Relaxed surfaces of Mo12GeSi3 (Pmmm)

Miller indices refer to the conventional cell with roughly a = 4.9 Å, b = 4.9 Å, c = 9.8 Å. A slab's termination, or an adsorbate's site, needn't be the most stable one. Unless it was free, the lattice is the bulk crystal's, which may come from another functional.

A (001) slab (1 Ge, 12 Mo and 3 Si atoms), relaxed in RPBE with the first 9 atoms held:
16
Lattice="4.9427 0 0 0 4.9402 0 0 0 23.2118" pbc="T T F"
Mo 0 2.47 6.198
Si 0 0 7.153
Mo 2.471 1.22 7.346
Mo 2.471 3.72 7.346
Mo 0 2.47 8.497
Mo 1.234 0 9.731
Mo 3.709 0 9.731
Si 2.471 2.47 9.731
Mo 0 2.47 10.965
Si 0 0 12.116
Mo 2.471 1.247 12.134
Mo 2.471 3.694 12.134
Mo 0 2.47 13.507
Mo 1.236 0 14.396
Mo 3.706 0 14.396
Ge 2.471 2.47 14.714

A (001) slab (1 Ge, 12 Mo and 3 Si atoms), relaxed in RPBE with the first 11 atoms held:
16
Lattice="4.9427 0 0 0 4.9402 0 0 0 23.2118" pbc="T T F"
Ge 2.471 2.47 5.96
Mo 1.24 0 6.263
Mo 3.702 0 6.263
Mo 0 2.47 7.184
Si 0 0 8.513
Mo 2.471 1.231 8.534
Mo 2.471 3.71 8.534
Mo 0 2.47 9.747
Mo 1.234 0 10.981
Mo 3.709 0 10.981
Si 2.471 2.47 10.981
Mo 0 2.47 12.22
Mo 2.471 1.221 13.366
Mo 2.471 3.719 13.366
Si 0 0 13.561
Mo 0 2.47 14.518

A (001) slab with N added as an adsorbate (2 Ge, 24 Mo, 1 N and 6 Si atoms), relaxed in RPBE with the first 22 atoms held:
33
Lattice="4.9427 4.9402 0 -4.9427 4.9402 0 0 0 23.2118" pbc="T T F"
Ge -2.471 2.47 5.96
Ge 2.471 2.47 5.96
Mo -3.702 4.94 6.263
Mo -1.24 4.94 6.263
Mo 1.24 4.94 6.263
Mo 3.702 4.94 6.263
Mo 0 2.47 7.184
Mo 0 7.41 7.184
Si 0 0 8.513
Mo -2.471 3.71 8.534
Mo 2.471 3.71 8.534
Si 0 4.94 8.513
Mo -2.471 6.171 8.534
Mo 2.471 6.171 8.534
Mo 0 2.47 9.747
Mo 0 7.41 9.747
Si -2.471 2.47 10.981
Si 2.471 2.47 10.981
Mo -3.709 4.94 10.981
Mo -1.234 4.94 10.981
Mo 1.234 4.94 10.981
Mo 3.709 4.94 10.981
Mo 0.02 2.47 12.279
Mo -0.021 7.41 12.281
Mo -2.47 3.67 13.375
Mo 2.469 3.794 13.351
Mo -2.474 6.086 13.351
Mo 2.472 6.209 13.376
Si 0 4.943 13.508
Si 0 9.878 13.508
Mo 0.326 2.47 14.604
Mo -0.338 7.41 14.607
N 2.468 2.471 14.901
